Relaxed structures from a DFT study of interstitial H near the interface of amorphous SiO2 on amorphous InGaZnO4

They can include metastable forms and reference structures, such as a clean host or a free molecule. Learned potentials proposed many of the starting structures, and made any amorphous part.

A periodic cell (Ga40HIn40O300Si70Zn40, charge -1), relaxed in HSE06:
491
Lattice="11 11 0 -11 11 0 0 0 26.3236" pbc="T T T"
O -6.362 10.337 0.011
O -3.587 10.027 0.06
Si -1.918 10.062 0.116
Si 9.441 10.159 0.121
O -4.218 15.661 0.224
O 6.728 12.831 0.345
O 0.948 7.689 0.429
O 7.81 9.903 0.388
O 9.875 11.636 0.441
O -4.425 12.979 0.438
O -1.413 11.504 0.477
O 4.6 14.64 0.545
O -6.506 14.894 0.515
O 1.548 18.479 0.502
Zn 0.235 5.778 0.628
Ga 6.33 11.029 0.623
Zn -2.261 13.143 0.563
Zn 8.803 13.149 0.586
O 2.101 2.511 0.736
Ga -4.874 11.232 0.689
O 2.052 13.51 0.667
In -5.732 5.737 0.826
In 5.185 6.136 0.821
O 3.474 7.416 0.832
O -8.973 10.439 0.808
O 2.096 10.492 0.774
Zn 0.308 16.934 0.768
O -1.679 6.004 1.003
O -4.542 7.438 1.131
O -0.865 20.085 1.149
O -1.609 17.28 1.163
O -1.425 9.023 1.283
O 6.263 7.759 1.655
In -2.668 18.946 1.683
Zn 2.975 14.778 1.923
Ga 0.962 19.776 1.875
Zn 3.018 3.913 1.955
In -2.655 7.411 2.047
Ga 0.352 8.655 1.956
H 2.774 7.91 2.072
In 1.835 11.956 2.125
O -1.972 14.246 2.134
O -1.972 3.211 2.19
O 0.965 4.77 2.19
In -9.131 12.023 2.211
O 1.026 15.707 2.216
O -4.983 10.791 2.452
O 6.21 10.849 2.455
Zn 5.18 9.119 2.637
O 4.282 16.34 2.641
O 4.325 5.408 2.694
Zn -6.372 9.381 2.724
O -8.21 8.496 2.788
Ga -0.343 3.599 2.891
Ga -0.333 14.577 2.853
O 2.291 8.023 2.952
O -0.403 7.375 3.138
O 0.685 10.147 3.08
O 0.197 18.511 3.124
O -10.232 10.285 3.151
O 3.673 10.513 3.209
O 0.383 12.943 3.247
O -5.011 13.824 3.194
O 5.958 13.789 3.215
O -7.504 10.962 3.336
O 3.105 13.294 3.316
O 0.447 2.031 3.377
Zn -3.148 13.487 3.438
Zn 7.814 13.45 3.436
O -7.893 13.559 3.44
O 8.209 8.599 3.669
Zn 3.65 17.976 3.697
O -2.988 8.52 3.767
Zn -3.631 10.313 3.836
Ga -5.445 15.513 3.76
Ga 5.557 15.483 3.76
O -3.983 5.621 3.882
Zn 0.759 5.942 3.882
Zn 3.717 6.861 3.907
Zn 7.51 10.352 3.895
In 4.992 12.036 3.884
Zn 0.832 16.861 3.926
Ga 2.267 9.673 3.998
In -5.99 12.214 4.019
O -3.979 16.57 3.998
Ga -8.738 9.831 4.143
O -2.462 11.832 4.22
O -5.903 8.196 4.291
O 8.597 11.893 4.287
O 5.117 8.12 4.375
O -0.664 4.505 4.532
O -0.642 15.479 4.495
In -0.375 11.583 4.635
In -0.335 0.606 4.693
In -0.989 19.127 4.689
Zn 6.899 7.371 4.834
In -1.199 8.155 4.888
O 2.461 17.129 4.94
O 2.341 6.066 4.995
Zn -4.257 7.361 4.961
Ga 2.556 13.136 5.105
Ga -8.463 13.206 5.166
O -4.865 10.895 5.266
O 6.19 10.863 5.259
O 1.736 11.495 5.272
In -2.59 4.924 5.364
O -9.253 11.557 5.426
O -6.26 15.564 5.449
O 4.774 15.556 5.432
In -2.573 15.915 5.38
O 2.502 8.948 5.643
O -3.704 14.137 5.606
O 7.296 14.18 5.621
O -8.35 9.011 5.705
O -0.532 9.84 5.743
O -0.453 20.802 5.703
O 4.253 12.801 5.784
O -2.344 17.941 5.809
O -2.504 6.902 5.928
O -6.766 12.882 5.913
Zn -5.991 9.325 5.969
Zn 5.119 9.293 5.975
O 0.109 7.007 6.135
O 1.873 14.532 6.123
O 0.228 17.989 6.083
O 1.851 3.518 6.317
Ga 3.142 4.933 6.328
In -3.088 12.231 6.343
O -0.894 12.835 6.286
Zn -0.113 14.624 6.31
Ga 3.157 15.941 6.273
O -0.882 1.84 6.355
Zn -0.145 3.638 6.351
In 7.933 12.258 6.372
Ga 1.836 7.472 6.513
Ga 1.928 18.505 6.499
Ga -5.348 14.515 6.719
Ga 5.664 14.522 6.717
O 6.275 7.935 6.992
O -4.82 7.958 6.991
In 1.957 10.442 7.151
O -1.577 4.76 7.316
In -9.004 10.475 7.26
O -1.539 15.766 7.284
O 3.021 17.348 7.449
O 2.955 6.353 7.466
O 4.227 10.12 7.507
O -2.863 10.511 7.477
O 8.189 10.52 7.473
Ga 4.477 11.944 7.516
Ga -0.983 17.626 7.457
Ga -1.029 6.6 7.559
Zn -0.995 9.833 7.638
O -6.757 10.156 7.581
Ga -6.513 11.98 7.648
O -4.883 12.83 7.612
O 6.088 12.827 7.581
Zn -0.947 20.798 7.566
O -4.456 4.903 7.713
O -4.41 15.892 7.681
Ga -3.509 8.845 7.912
Ga 7.557 8.85 7.906
O 3.963 14.844 7.854
O -7.014 14.87 7.908
O 2.725 12.231 8.054
O 1.584 8.61 8.178
O -8.266 12.239 8.216
O 1.608 19.604 8.169
O -1.814 8.126 8.286
Zn -0.641 12.646 8.309
O -1.762 19.111 8.264
Zn -0.662 1.627 8.368
Zn -5.343 6.618 8.399
Zn 5.743 6.618 8.403
O 0.324 10.977 8.415
O -2.515 13.211 8.439
Ga 2.371 3.001 8.456
O -10.694 10.95 8.464
O 8.447 13.214 8.45
Ga 2.395 13.963 8.454
Ga -3.048 4.023 8.599
Ga -3.028 15.012 8.588
O 0.57 14.25 8.691
O 0.541 3.226 8.776
O 0.338 6.154 8.816
O 0.365 17.158 8.762
In 2.295 6.96 9.401
Ga -4.196 12.473 9.396
Ga 6.752 12.483 9.387
In 2.283 17.952 9.389
O -6.666 7.638 9.528
O 4.364 7.627 9.492
O -4.174 9.12 9.619
O 6.847 9.129 9.601
Ga -0.21 15.674 9.625
Ga -0.227 4.656 9.677
In -6.266 9.622 9.714
In 4.737 9.613 9.653
O -5.976 11.712 9.697
O 4.993 11.695 9.658
Zn -6.177 15.066 9.811
Zn 4.808 15.079 9.786
O -2.064 4.856 9.946
O -4.375 14.294 9.928
O 6.591 14.297 9.927
O -2.042 15.86 9.924
Zn 0.944 9.635 9.953
Zn 0.911 20.634 9.989
O 3.112 13.976 10.232
O -7.89 14.015 10.256
O -4.696 6.148 10.438
O -4.678 17.139 10.43
O 3.509 5.554 10.574
O 3.509 16.527 10.552
O 2.863 10.105 10.743
O -8.147 10.118 10.767
O -0.684 10.333 10.82
O -3.328 11.714 10.83
O 7.631 11.738 10.82
In -2.647 9.684 10.885
In 8.334 9.735 10.885
O 10.302 10.349 10.88
In -7.836 12.118 11.007
In 3.195 12.094 11.025
O 1.399 7.981 11.09
O 1.388 18.984 11.088
Ga -3.067 5.829 11.22
Ga -3.043 16.821 11.21
O 0.539 4.951 11.336
Ga -6.219 6.723 11.317
Ga 4.8 6.729 11.306
O 0.549 15.949 11.296
O -1.208 13.482 11.426
O -1.225 2.483 11.463
Zn 2.382 4.283 11.531
Zn 2.378 15.256 11.511
O -2.004 7.247 11.674
O -1.989 18.24 11.68
Ga -0.385 11.873 11.827
In -3.238 13.651 11.791
In 7.742 13.651 11.794
Ga -0.395 0.883 11.888
O 1.301 1.571 12.015
O 1.313 12.559 11.992
O -6.255 8.467 12.091
O 4.764 8.468 12.063
In 0.144 6.887 12.339
In 0.137 17.89 12.338
O -5.247 13.493 12.361
O 5.733 13.495 12.367
Zn -0.429 3.824 12.63
O -3.386 4.619 12.577
Zn -0.412 14.816 12.596
O -3.373 15.617 12.569
In -8.296 8.905 12.733
In 2.711 8.895 12.718
O -3.42 9.467 12.796
O 7.59 9.485 12.801
O 4.597 5.702 13.078
O -7.362 12.141 13.077
O 3.635 12.124 13.094
O 4.587 16.695 13.066
O 2.216 6.849 13.382
O -1.044 11.021 13.388
O 2.482 15.156 13.449
O 2.21 17.843 13.373
O 2.489 4.168 13.466
Zn -2.478 7.889 13.523
Ga -5.235 9.191 13.537
Ga 5.781 9.184 13.511
O 9.952 11.026 13.454
Si -5.849 12.536 13.549
Zn -2.47 18.898 13.513
Si 5.148 12.534 13.56
O -0.733 16.469 13.638
O -0.725 5.485 13.669
O -0.585 8.362 13.68
O -5.044 11.124 13.663
O 5.959 11.127 13.67
Zn -3.065 11.194 13.701
O -0.58 19.364 13.718
O -9.611 10.101 13.786
O 1.386 10.097 13.766
Zn 7.934 11.194 13.773
Si 3.15 5.621 13.898
In -5.007 15.219 13.887
In 5.986 15.223 13.898
Si 3.139 16.61 13.886
In 1.944 2.07 14.007
In 1.93 13.048 14.005
O -2.735 13.078 13.999
O 8.254 13.093 14.016
Si -0.154 9.85 14.133
O -0.108 13.671 14.134
O -0.112 2.678 14.159
Si -0.144 20.85 14.179
O -4.308 7.785 14.432
O 6.707 7.776 14.414
O -6.886 9.238 14.549
O 4.124 9.205 14.504
O -5.833 13.538 14.788
O 5.151 13.54 14.795
Si -1.506 2.541 14.982
Si -1.494 13.521 14.966
Si -1.209 5.446 15.207
Si -1.21 16.427 15.179
O -2.314 6.635 15.418
O -2.309 17.614 15.416
O -4.623 5.322 15.52
O 3.437 5.656 15.49
O -1.871 14.998 15.532
O -4.623 16.314 15.513
O 3.448 16.645 15.472
O -1.876 4.018 15.55
Si -3.956 6.738 15.635
Si -3.951 17.728 15.622
O -0.678 9.985 15.678
O -0.616 21.007 15.742
O -8.849 13.014 15.976
O 2.094 12.978 15.985
Si -6.9 9.732 16.106
Si 4.107 9.683 16.062
O 0.076 16.671 16.106
O -1.248 1.541 16.219
O 0.056 5.695 16.161
O -1.225 12.513 16.196
O 5.413 10.607 16.272
O -5.612 10.687 16.301
O 2.791 10.498 16.478
O -3.101 10.82 16.53
O 7.918 10.781 16.483
O -8.225 10.526 16.551
Si -1.484 10.986 16.652
Si 9.524 11.01 16.669
Si 3.613 5.145 17.019
Si 3.627 16.151 17.008
O -4.283 7.397 17.07
O 6.704 7.392 17.052
O -6.687 8.512 17.128
O 4.277 8.455 17.08
Si 2.509 11.965 17.133
O -6.608 14.756 17.074
O 4.409 14.762 17.072
Si 6.529 11.204 17.248
Si -8.509 12.017 17.16
Si -4.486 11.248 17.289
O 6.338 12.803 17.402
O -4.69 12.841 17.498
O 2.129 16.011 17.624
Si 0.598 16.521 17.611
O 2.122 5.011 17.655
Si 0.601 5.552 17.66
Si -5.672 7.525 17.894
Si 5.31 7.503 17.869
Si 4.981 13.541 17.93
O 4.499 17.147 17.947
O 4.495 6.123 17.969
O 3.825 12.415 17.979
Si -6.059 13.576 18.001
O -7.221 12.455 18.058
O -1.008 10.688 18.157
O 9.925 10.801 18.208
O -9.732 11.954 18.211
O 0.56 7.045 18.294
O 1.36 11.808 18.254
O 0.525 18.006 18.26
O -0.367 15.525 18.447
O -0.364 4.582 18.525
O 6.46 10.553 18.725
O -4.538 10.563 18.751
Si -0.026 11.644 19.024
Si -0.066 0.744 19.06
O -0.842 13.024 19.134
O -0.876 2.117 19.324
O -5.201 8.099 19.347
O 5.758 8.091 19.316
O 5.345 14.099 19.414
O -5.736 14.192 19.47
O 2.578 8.154 19.627
O 2.57 19.073 19.588
Si 1.127 7.444 19.738
Si -0.632 14.51 19.675
Si 1.108 18.383 19.703
Si -0.627 3.627 19.8
Si -5.139 9.636 19.915
Si 5.878 9.613 19.895
O -6.689 9.945 20.278
O 4.356 9.973 20.341
O 3.086 15.053 20.343
O 0.139 8.456 20.516
O -10.704 11.059 20.463
O 0.245 11.062 20.5
O 1.255 17.02 20.545
O 0.146 19.426 20.47
O 1.289 6.105 20.602
O -1.916 14.91 20.568
Si 4.655 14.875 20.632
O -1.885 4.17 20.688
O 3.126 4.175 20.657
O 0.642 14.48 20.659
O 0.665 3.593 20.762
Si -7.691 8.813 20.829
Si -6.294 14.93 20.775
O 5.227 16.377 20.841
Si 3.319 8.867 20.883
O 5.353 5.411 21.002
Si 1.739 15.572 21.042
Si 1.724 4.696 21.222
O 6.765 9.756 21.221
O -4.33 9.899 21.279
Si 0.609 20.738 21.315
Si 0.587 9.761 21.377
O -6.974 7.663 21.724
O -8.822 9.582 21.678
O 2.166 9.623 21.729
O 4.039 7.702 21.766
O 4.86 14.061 22.009
Si -6.013 6.412 22.055
O -6.017 14.028 22.078
Si -2.204 15.046 22.148
Si 4.976 6.451 22.177
Si -2.223 4.033 22.263
O -4.547 6.974 22.383
O -2.519 16.603 22.405
O 7.44 14.183 22.488
O 6.114 11.915 22.624
O -3.45 14.119 22.573
O 1.925 15.701 22.627
O 6.358 7.065 22.749
Si 6.832 10.473 22.693
O -0.14 20.824 22.712
O 1.747 4.93 22.816
O -0.194 9.826 22.773
Si -4.278 10.432 22.826
O -2.176 19.185 22.814
O -2.143 8.079 22.858
Si 6.05 13.478 22.925
O -0.924 3.438 23.008
O -2.468 5.475 23.017
O 8.414 10.757 22.971
O -4.896 11.916 23.034
O -0.901 14.686 23.034
O -2.688 10.631 23.129
Si -4.864 13.524 23.084
Si -3.196 6.925 23.217
Si -3.061 17.893 23.165
O 4.345 16.583 23.318
O 4.22 5.621 23.368
Si 9.435 9.581 23.387
Si -1.601 9.495 23.454
O -4.963 9.382 23.814
O 6.22 9.634 23.889
Si 2.88 16.076 23.852
Si 2.798 5.145 24.017
O 5.715 13.798 24.476
Si -0.532 3.464 24.583
O -5.192 14.085 24.569
Si -0.522 14.552 24.606
O 2.273 17.379 24.616
O 0.633 2.386 24.848
O 2.852 3.703 24.768
O -3.519 6.946 24.813
O 0.642 13.444 24.76
O 2.905 14.735 24.771
O -3.097 17.747 24.762
O 2.364 6.368 25.004
In 5.763 8.037 25.044
O -8.256 9.097 25.048
O -1.397 9.408 25.049
O 2.853 11.944 25.028
O -1.281 20.576 24.961
O -8.141 11.932 25.108
O -0.221 4.957 25.18
O 2.797 9.064 25.157
O -1.967 3.189 25.312
O -1.957 14.2 25.323
Si 2.145 2.385 25.441
Si 2.152 13.394 25.373
O -0.2 15.966 25.36
In -2.422 5.274 25.6
In -4.941 8.46 25.614
Si 2.672 18.569 25.637
Si -7.957 10.487 25.871
Si 3.139 10.54 25.872
In -2.343 16.232 25.923
Si 2.412 7.687 25.975
O -6.767 7.238 26.069
Si 5.905 14.12 26.051
O -4.241 4.521 26.237
Si -5.144 14.364 26.171
O 4.711 10.486 26.298
